Relaxed structures from a DFT study of the gas-phase abstraction SnCl4 + SiH3 → SnCl3 + SiH3Cl

They can include metastable forms and fragments. Learned potentials proposed many of the starting structures.

The reactants' complex (4 Cl, 3 H, 1 Si and 1 Sn atoms, doublet), relaxed in ωB97X-D3(BJ):
9
pbc="F F F"
Sn -0.096 1.278 0.141
Cl -0.262 3.55 0.4
Cl 2.092 1.061 -0.599
Cl -0.521 0.541 2.3
Cl -1.758 0.877 -1.426
Si 0.115 -1.547 -0.173
H 1.207 -1.947 0.74
H -1.211 -2.069 0.22
H 0.433 -1.744 -1.603
